Relaxed structures: GaSb/In0.875Al0.125As0.4375Sb0.5625 on GaSb(001)

Each layer is strained to the substrate's lattice, and an alloy is one quasirandom cell.

Bulk In0.875Al0.125As0.4375Sb0.5625, strained in its (001) plane (2 Al, 7 As, 14 In and 9 Sb atoms), relaxed in r2SCAN+rVV10:
32
Lattice="8.6394 0 0 0 8.6394 0 0 0 12.9224" pbc="T T T"
In 0.03 4.237 0.677
In 0.11 0.073 0.78
In 4.309 4.357 0.811
In 4.2 8.614 0.909
As 2.112 0.038 2.478
Sb 6.513 0.019 2.459
Sb 2.13 4.287 2.484
Sb 6.52 4.282 2.483
In 2.085 6.576 4.03
In 2.163 2.066 4.146
In 6.578 6.485 4.174
In 6.447 2.13 4.288
As 0.05 2.148 5.71
As 0.068 6.496 5.689
As 4.235 2.045 5.796
Sb 4.275 6.574 5.757
In 0.118 4.335 7.197
In 0.1 8.63 7.225
Al 4.178 0.092 7.309
In 4.2 4.23 7.296
Sb 6.404 0.046 8.739
Sb 6.512 4.281 8.841
As 2.218 8.586 8.828
As 2.125 4.389 8.91
Al 2.166 6.502 10.233
In 2.11 2.151 10.364
In 6.453 6.525 10.456
In 6.591 2.114 10.568
Sb 0.138 6.513 11.964
Sb 4.158 6.513 11.996
As 0.089 2.119 12.058
Sb 4.29 2.138 12.101

A superlattice of the two layers (2 Al, 11 As, 24 Ga, 22 In and 37 Sb atoms), relaxed in r2SCAN:
96
Lattice="8.6394 0 0 0 8.6394 0 0 0 37.7131" pbc="T T T"
Ga 0.014 4.31 0.739
Ga 8.634 0.009 0.765
Ga 4.328 0.089 0.808
Ga 4.305 4.231 0.777
Sb 2.152 0.018 2.3
Sb 6.491 0.019 2.312
Sb 2.151 4.297 2.299
Sb 6.487 4.301 2.273
Ga 2.14 2.157 3.842
Ga 6.502 2.17 3.835
Ga 2.162 6.478 3.799
Ga 6.476 6.47 3.796
Sb 4.322 2.162 5.34
Sb 4.32 6.476 5.332
Sb 8.638 6.477 5.328
Sb -0.001 2.162 5.377
Ga 0 4.33 6.875
Ga 4.319 4.32 6.865
Ga 4.321 8.637 6.863
Ga 8.638 8.629 6.873
Sb 2.162 4.323 8.393
Sb 6.477 4.323 8.393
Sb 2.162 8.635 8.395
Sb 6.477 8.635 8.395
Ga 2.16 2.163 9.918
Ga 6.477 2.16 9.916
Ga 2.161 6.475 9.922
Ga 6.477 6.478 9.921
Sb 4.319 2.163 11.446
Sb 8.637 2.164 11.443
Sb 4.32 6.474 11.442
Sb 8.638 6.474 11.445
Ga 0.003 -0.001 12.961
Ga 4.326 4.323 12.979
Ga 8.631 4.319 12.982
Ga 4.314 8.633 12.96
Sb 2.16 4.322 14.491
Sb 6.475 4.322 14.523
Sb 2.159 8.631 14.491
Sb 6.478 8.633 14.473
Ga 6.466 2.131 16.018
Ga 2.171 2.16 16.006
Ga 2.149 6.473 16.029
Ga 6.482 6.504 16.037
Sb 0.004 2.139 17.501
Sb 4.312 2.133 17.538
Sb 4.312 6.507 17.542
Sb 8.638 6.492 17.565
In 4.352 4.32 19.242
In 0.071 0.031 19.312
In 4.238 0.001 19.339
In 8.606 4.28 19.252
As 2.142 0.028 20.919
Sb 2.166 4.29 20.925
Sb 6.486 0.028 20.982
Sb 6.472 4.268 21.031
In 2.117 6.573 22.492
In 2.166 2.064 22.595
In 6.556 6.489 22.683
In 6.443 2.12 22.819
As 0.083 6.495 24.145
As 0.068 2.147 24.188
As 4.215 2.042 24.284
Sb 4.266 6.575 24.265
In 0.121 4.34 25.67
In 0.109 8.624 25.696
Al 4.171 0.095 25.796
In 4.195 4.224 25.786
Sb 6.406 0.046 27.21
Sb 6.514 4.282 27.322
As 2.218 8.586 27.305
As 2.122 4.389 27.39
Al 2.17 6.504 28.701
In 2.12 2.149 28.837
In 6.449 6.53 28.936
In 6.591 2.11 29.046
Sb 0.148 6.528 30.422
As 0.099 2.107 30.517
Sb 4.147 6.521 30.473
Sb 4.288 2.141 30.589
In 0.055 4.239 32.026
In 0.128 0.075 32.177
In 4.286 4.37 32.215
In 4.176 8.615 32.321
Sb 6.517 0.014 33.825
Sb 6.55 4.298 33.805
As 2.101 0.044 33.922
Sb 2.102 4.294 33.893
In 6.625 6.472 35.518
In 2.036 6.57 35.47
In 2.146 2.089 35.586
In 6.483 2.158 35.596
As 4.314 2.148 37.123
As 8.638 2.144 37.14
Sb 4.317 6.49 37.079
As 0.022 6.495 37.164
